Relaxed structures: Al0.9375Ga0.0625As0.1875P0.8125/Al0.5Ga0.5P on GaP(001)

Each layer is strained to the substrate's lattice, and an alloy is one quasirandom cell.

A superlattice of the two layers (Al34As4Ga14P44), relaxed in r2SCAN:
96
Lattice="7.6863 0 0 0 7.6863 0 0 0 33.0803" pbc="T T T"
Al 3.886 0 0.686
Al 0 3.845 0.715
Ga 3.843 3.846 0.719
Al 7.644 7.685 0.684
P 1.92 3.846 2.1
P 5.766 3.846 2.086
As 1.923 7.682 2.1
P 5.764 7.684 2.103
Al 5.76 1.933 3.465
Al 1.927 1.961 3.511
Al 1.924 5.724 3.521
Al 5.763 5.754 3.472
P 3.859 1.937 4.87
P 7.671 1.937 4.85
P 3.859 5.749 4.874
P 7.671 5.748 4.87
Al 3.885 0.001 6.224
Al 7.646 0.01 6.21
Al 3.851 3.842 6.27
Al 7.678 3.832 6.255
As 1.916 0.009 7.638
P 5.772 0.01 7.638
P 1.914 3.831 7.635
P 5.772 3.833 7.636
Al 5.767 1.931 9.031
Al 1.877 5.721 9.037
Al 5.806 5.756 8.991
Al 1.92 1.963 9.076
P 3.858 1.937 10.43
P 7.671 1.937 10.43
P 7.669 5.748 10.431
As 3.857 5.756 10.427
Al 3.884 0.044 11.824
Al 7.646 0.002 11.783
Al 7.676 3.84 11.831
Ga 3.857 3.806 11.869
As 1.911 0.007 13.219
P 5.776 0.008 13.22
P 1.913 3.834 13.216
P 5.776 3.835 13.234
Al 5.775 1.922 14.609
Al 1.913 1.964 14.642
Al 1.923 5.721 14.625
Al 5.765 5.765 14.593
P 3.852 1.928 15.982
P 7.678 1.928 16.001
P 3.852 5.758 15.977
P 7.679 5.758 15.98
Ga 3.845 7.684 17.346
Ga 3.854 3.845 17.358
Ga 7.675 3.85 17.366
Al 0.002 7.68 17.353
P 5.764 -0.001 18.721
P 1.924 3.845 18.72
P 5.762 3.843 18.738
P 1.925 7.685 18.721
Al 1.925 1.923 20.088
Al 5.762 1.918 20.098
Al 1.924 5.763 20.089
Ga 5.759 5.766 20.095
P 0.002 1.92 21.462
P 3.841 1.922 21.466
P 0.001 5.766 21.46
P 3.841 5.767 21.466
Al 3.844 0 22.838
Al 0 3.845 22.829
Ga 3.846 3.847 22.836
Al 0 7.685 22.834
P 5.765 0 24.203
P 1.921 3.843 24.201
P 5.766 3.843 24.201
P 1.921 7.685 24.202
Al 1.921 1.922 25.57
Ga 5.762 1.924 25.572
Ga 1.923 5.762 25.57
Ga 5.763 5.762 25.571
P 0 1.921 26.938
P 3.842 1.921 26.937
P 0 5.766 26.935
P 3.843 5.765 26.936
Al 7.685 -0.001 28.307
Ga 0.001 3.846 28.3
Ga 3.842 3.844 28.3
Ga 3.847 7.685 28.305
P 1.923 0 29.675
P 1.922 3.843 29.674
P 5.764 3.841 29.659
P 5.764 7.685 29.678
Al 1.923 1.923 31.044
Al 5.763 1.931 31.036
Al 1.923 5.764 31.043
Ga 5.758 5.751 31.033
P 3.848 1.931 32.412
P 7.68 1.93 32.41
P 3.847 5.758 32.411
P 7.68 5.757 32.408
